Relaxed structures: P-6m2 GaSe(0001) on P42/mnm SnO2(100)

5 cells of GaSe(0001) on 4 of SnO2(100), with [10-10] along [001]; the film is strained by +1.1% and −1.6% in the plane and +0.3% along its normal. The learned potential PET-MAD placed the film on the substrate, for up to three pairs of terminations. DFT then relaxed up to 6 Å on each side of the interface, with the rest of the substrate held and the rest of the film rigid, and the same atoms of each slab alone.

The strained slab of P-6m2 GaSe(0001) alone (40 Ga and 40 Se atoms), relaxed in r2SCAN+rVV10:
80
Lattice="-6.4097 0 0 -3.2048 -9.5039 0 0 0 43.2" pbc="T T F"
Se -3.199 -8.612 7.161
Se -6.405 -6.711 7.162
Se -3.201 -4.811 7.162
Se -6.406 -2.909 7.161
Se -3.2 -1.009 7.161
Ga -5.354 -8.614 8.324
Ga -8.56 -6.712 8.324
Ga -5.356 -4.811 8.325
Ga -2.151 -2.911 8.324
Ga -5.354 -1.01 8.324
Ga -5.348 -8.613 10.763
Ga -8.553 -6.712 10.762
Ga -5.347 -4.812 10.763
Ga -2.143 -2.911 10.764
Ga -5.347 -1.009 10.762
Se -3.194 -8.612 11.925
Se -6.399 -6.711 11.925
Se -3.194 -4.81 11.925
Se -6.399 -2.91 11.925
Se -3.194 -1.009 11.925
Se -7.457 -8.612 15.205
Se -4.253 -6.712 15.205
Se -7.457 -4.811 15.205
Se -4.253 -2.91 15.205
Se -1.048 -1.009 15.205
Ga -3.202 -8.613 16.367
Ga -6.407 -6.712 16.367
Ga -3.202 -4.811 16.367
Ga -6.407 -2.91 16.367
Ga -3.202 -1.01 16.367
Ga -3.204 -8.615 18.799
Ga -6.409 -6.714 18.799
Ga -3.204 -4.813 18.799
Ga -6.409 -2.912 18.799
Ga -3.204 -1.012 18.799
Se -7.461 -8.614 19.961
Se -4.256 -6.713 19.961
Se -7.461 -4.813 19.961
Se -4.256 -2.912 19.961
Se -1.051 -1.011 19.961
Se -3.191 -8.611 23.241
Se -6.396 -6.71 23.241
Se -3.191 -4.809 23.241
Se -6.396 -2.908 23.241
Se -3.191 -1.008 23.241
Ga -5.344 -8.611 24.402
Ga -8.549 -6.71 24.402
Ga -5.344 -4.809 24.402
Ga -2.14 -2.909 24.402
Ga -5.344 -1.008 24.402
Ga -5.346 -8.613 26.833
Ga -8.551 -6.712 26.833
Ga -5.346 -4.811 26.833
Ga -2.142 -2.91 26.833
Ga -5.346 -1.01 26.833
Se -3.194 -8.612 27.994
Se -6.399 -6.711 27.994
Se -3.194 -4.81 27.994
Se -6.399 -2.91 27.994
Se -3.194 -1.009 27.994
Se -7.457 -8.612 31.274
Se -4.253 -6.712 31.274
Se -7.457 -4.811 31.274
Se -4.253 -2.91 31.274
Se -1.048 -1.009 31.274
Ga -3.201 -8.613 32.437
Ga -6.406 -6.712 32.437
Ga -3.201 -4.811 32.437
Ga -6.406 -2.911 32.437
Ga -3.201 -1.01 32.437
Ga -3.208 -8.613 34.876
Ga -6.413 -6.712 34.876
Ga -3.208 -4.812 34.876
Ga -6.413 -2.911 34.876
Ga -3.208 -1.01 34.876
Se -7.464 -8.612 36.039
Se -4.259 -6.711 36.039
Se -7.464 -4.81 36.039
Se -4.259 -2.91 36.039
Se -1.054 -1.009 36.039

The interface (40 Ga, 64 O, 40 Se and 32 Sn atoms), relaxed in r2SCAN+rVV10:
176
Lattice="-6.4097 0 0 -3.2048 -9.5039 0 0 0 64" pbc="T T F"
O -6.411 -7.779 6.877
O -3.206 -7.779 6.877
O -6.411 -3.027 6.877
O -3.206 -3.027 6.877
Sn -8.013 -7.183 7.911
Sn -4.808 -7.183 7.911
Sn -4.808 -2.431 7.911
Sn -1.603 -2.431 7.911
O -6.41 -6.079 8.77
O -3.205 -6.079 8.77
O -6.41 -1.327 8.77
O -3.205 -1.327 8.77
O -8.013 -8.531 9.428
O -4.809 -8.531 9.428
O -4.809 -3.779 9.428
O -1.604 -3.779 9.428
Sn -6.411 -9.499 10.313
Sn -3.206 -9.499 10.313
Sn -6.411 -4.747 10.313
Sn -3.206 -4.747 10.313
O -8.013 -5.681 11.22
O -4.809 -5.681 11.22
O -4.809 -0.93 11.22
O -1.604 -0.93 11.22
O -6.41 -8.053 11.772
O -3.205 -8.053 11.772
O -6.41 -3.301 11.772
O -3.205 -3.301 11.772
Sn -8.012 -7.128 12.685
Sn -4.807 -7.128 12.685
Sn -4.807 -2.376 12.685
Sn -1.602 -2.376 12.685
O -6.41 -6.204 13.608
O -3.205 -6.204 13.608
O -6.41 -1.452 13.608
O -3.205 -1.452 13.608
O -8.012 -8.58 14.137
O -4.807 -8.58 14.137
O -4.807 -3.828 14.137
O -1.602 -3.828 14.137
Sn -6.41 -4.752 15.061
Sn -3.205 -4.752 15.061
Sn -3.205 0 15.061
Sn 0 0 15.061
O -8.012 -5.676 15.984
O -4.807 -5.676 15.984
O -4.807 -0.923 15.984
O -1.602 -0.923 15.984
O -6.41 -8.052 16.513
O -3.205 -8.052 16.513
O -6.41 -3.3 16.513
O -3.205 -3.3 16.513
Sn -8.012 -7.128 17.436
Sn -4.807 -7.128 17.436
Sn -4.807 -2.376 17.436
Sn -1.602 -2.376 17.436
O -6.41 -6.204 18.36
O -3.205 -6.204 18.36
O -6.41 -1.452 18.36
O -3.205 -1.452 18.36
O -8.012 -8.58 18.889
O -4.807 -8.58 18.889
O -4.807 -3.828 18.889
O -1.602 -3.828 18.889
Sn -6.41 -4.752 19.812
Sn -3.205 -4.752 19.812
Sn -3.205 0 19.812
Sn 0 0 19.812
O -8.011 -5.682 20.724
O -4.808 -5.682 20.724
O -4.807 -0.93 20.724
O -1.602 -0.93 20.725
O -6.409 -8.065 21.283
O -3.204 -8.064 21.281
O -6.409 -3.311 21.282
O -3.204 -3.313 21.282
Sn -8.011 -7.123 22.185
Sn -4.807 -7.123 22.185
Sn -4.806 -2.372 22.185
Sn -1.602 -2.371 22.186
O -6.409 -6.151 23.073
O -3.204 -6.147 23.063
O -6.409 -1.398 23.07
O -3.204 -1.395 23.066
O -8.015 -8.447 23.738
O -4.803 -8.446 23.739
O -4.807 -3.694 23.739
O -1.601 -3.694 23.74
Sn -6.408 -4.809 24.59
Sn -3.203 -4.807 24.576
Sn -6.408 -0.061 24.584
Sn -3.204 -0.049 24.581
O -8.016 -5.442 25.607
O -4.799 -5.439 25.609
O -4.8 -0.683 25.611
O -1.606 -0.686 25.607
Se -6.407 -8.157 28.165
Se -3.193 -6.276 28.208
Se -6.404 -4.337 28.214
Se -3.2 -2.47 28.162
Se -6.397 -0.552 28.253
Ga -5.346 -6.262 29.333
Ga -2.156 -4.357 29.345
Ga -2.16 -0.56 29.332
Ga -8.543 -8.153 29.369
Ga -5.329 -2.457 29.362
Ga -8.551 -8.159 31.793
Ga -5.357 -6.261 31.774
Ga -2.15 -4.358 31.78
Ga -5.347 -2.458 31.789
Ga -2.157 -0.558 31.773
Se -6.404 -8.161 32.942
Se -3.199 -6.26 32.942
Se -6.403 -4.359 32.942
Se -3.199 -2.458 32.942
Se -6.404 -0.557 32.942
Se -8.544 -8.157 36.222
Se -5.339 -6.256 36.222
Se -2.134 -4.355 36.222
Se -5.339 -2.455 36.222
Se -2.134 -0.554 36.222
Ga -4.287 -8.157 37.382
Ga -7.492 -6.256 37.382
Ga -4.287 -4.356 37.382
Ga -1.082 -2.455 37.382
Ga -4.287 -0.554 37.382
Ga -4.289 -8.159 39.814
Ga -7.494 -6.258 39.814
Ga -4.289 -4.358 39.814
Ga -1.084 -2.457 39.814
Ga -4.289 -0.556 39.814
Se -8.546 -8.159 40.975
Se -5.341 -6.258 40.975
Se -2.137 -4.357 40.975
Se -5.341 -2.456 40.975
Se -2.137 -0.555 40.975
Se -6.4 -8.159 44.255
Se -3.195 -6.258 44.255
Se -6.4 -4.357 44.255
Se -3.195 -2.456 44.255
Se -6.4 -0.556 44.255
Ga -8.554 -8.159 45.416
Ga -5.349 -6.258 45.416
Ga -2.144 -4.357 45.416
Ga -5.349 -2.457 45.416
Ga -2.144 -0.556 45.416
Ga -8.557 -8.161 47.848
Ga -5.352 -6.26 47.848
Ga -2.147 -4.36 47.848
Ga -5.352 -2.459 47.848
Ga -2.147 -0.558 47.848
Se -6.404 -8.161 49.011
Se -3.199 -6.26 49.011
Se -6.403 -4.359 49.011
Se -3.199 -2.458 49.011
Se -6.404 -0.557 49.011
Se -8.544 -8.157 52.291
Se -5.339 -6.256 52.291
Se -2.134 -4.355 52.291
Se -5.339 -2.455 52.291
Se -2.134 -0.554 52.291
Ga -4.287 -8.158 53.453
Ga -7.492 -6.257 53.453
Ga -4.287 -4.356 53.453
Ga -1.082 -2.455 53.453
Ga -4.287 -0.554 53.453
Ga -4.295 -8.158 55.893
Ga -7.5 -6.257 55.893
Ga -4.295 -4.356 55.893
Ga -1.09 -2.455 55.893
Ga -4.295 -0.555 55.893
Se -8.55 -8.157 57.056
Se -5.346 -6.256 57.056
Se -2.141 -4.355 57.056
Se -5.346 -2.454 57.056
Se -2.141 -0.553 57.056

The strained slab of P-6m2 GaSe(0001) alone (40 Ga and 40 Se atoms), relaxed in r2SCAN+rVV10:
80
Lattice="-6.4097 0 0 -3.2048 -9.5039 0 0 0 43.2" pbc="T T F"
Se -6.406 -8.162 7.163
Se -3.202 -6.26 7.161
Se -6.404 -4.358 7.161
Se -3.199 -2.459 7.16
Se -6.404 -0.559 7.16
Ga -8.561 -8.162 8.325
Ga -5.356 -6.26 8.325
Ga -2.15 -4.361 8.325
Ga -5.354 -2.459 8.324
Ga -2.148 -0.56 8.325
Ga -8.553 -8.162 10.763
Ga -5.348 -6.261 10.763
Ga -2.143 -4.36 10.763
Ga -5.348 -2.459 10.763
Ga -2.143 -0.559 10.763
Se -6.399 -8.161 11.925
Se -3.194 -6.26 11.925
Se -6.399 -4.359 11.925
Se -3.194 -2.459 11.925
Se -6.399 -0.558 11.925
Se -8.539 -8.157 15.206
Se -5.334 -6.257 15.206
Se -2.13 -4.356 15.206
Se -5.334 -2.455 15.206
Se -2.129 -0.554 15.206
Ga -4.283 -8.158 16.366
Ga -7.487 -6.257 16.366
Ga -4.283 -4.356 16.366
Ga -1.078 -2.455 16.366
Ga -4.283 -0.555 16.366
Ga -4.285 -8.16 18.798
Ga -7.49 -6.259 18.798
Ga -4.285 -4.358 18.798
Ga -1.08 -2.457 18.798
Ga -4.285 -0.557 18.798
Se -8.542 -8.159 19.958
Se -5.337 -6.258 19.958
Se -2.132 -4.357 19.958
Se -5.337 -2.457 19.958
Se -2.132 -0.556 19.958
Se -6.396 -8.159 23.239
Se -3.191 -6.258 23.239
Se -6.396 -4.358 23.239
Se -3.191 -2.457 23.239
Se -6.396 -0.556 23.239
Ga -8.55 -8.159 24.4
Ga -5.345 -6.259 24.4
Ga -2.14 -4.358 24.4
Ga -5.345 -2.457 24.4
Ga -2.14 -0.556 24.4
Ga -8.552 -8.162 26.832
Ga -5.347 -6.261 26.832
Ga -2.143 -4.36 26.832
Ga -5.347 -2.459 26.832
Ga -2.143 -0.558 26.832
Se -6.399 -8.161 27.994
Se -3.194 -6.26 27.994
Se -6.399 -4.359 27.994
Se -3.194 -2.459 27.994
Se -6.399 -0.558 27.994
Se -8.539 -8.157 31.275
Se -5.334 -6.257 31.275
Se -2.13 -4.356 31.275
Se -5.334 -2.455 31.275
Se -2.129 -0.554 31.275
Ga -4.283 -8.158 32.437
Ga -7.487 -6.257 32.437
Ga -4.283 -4.356 32.437
Ga -1.078 -2.456 32.437
Ga -4.283 -0.555 32.437
Ga -4.29 -8.158 34.876
Ga -7.495 -6.258 34.876
Ga -4.29 -4.357 34.876
Ga -1.086 -2.456 34.876
Ga -4.29 -0.555 34.876
Se -8.546 -8.157 36.04
Se -5.341 -6.256 36.04
Se -2.136 -4.356 36.04
Se -5.341 -2.455 36.04
Se -2.136 -0.554 36.04
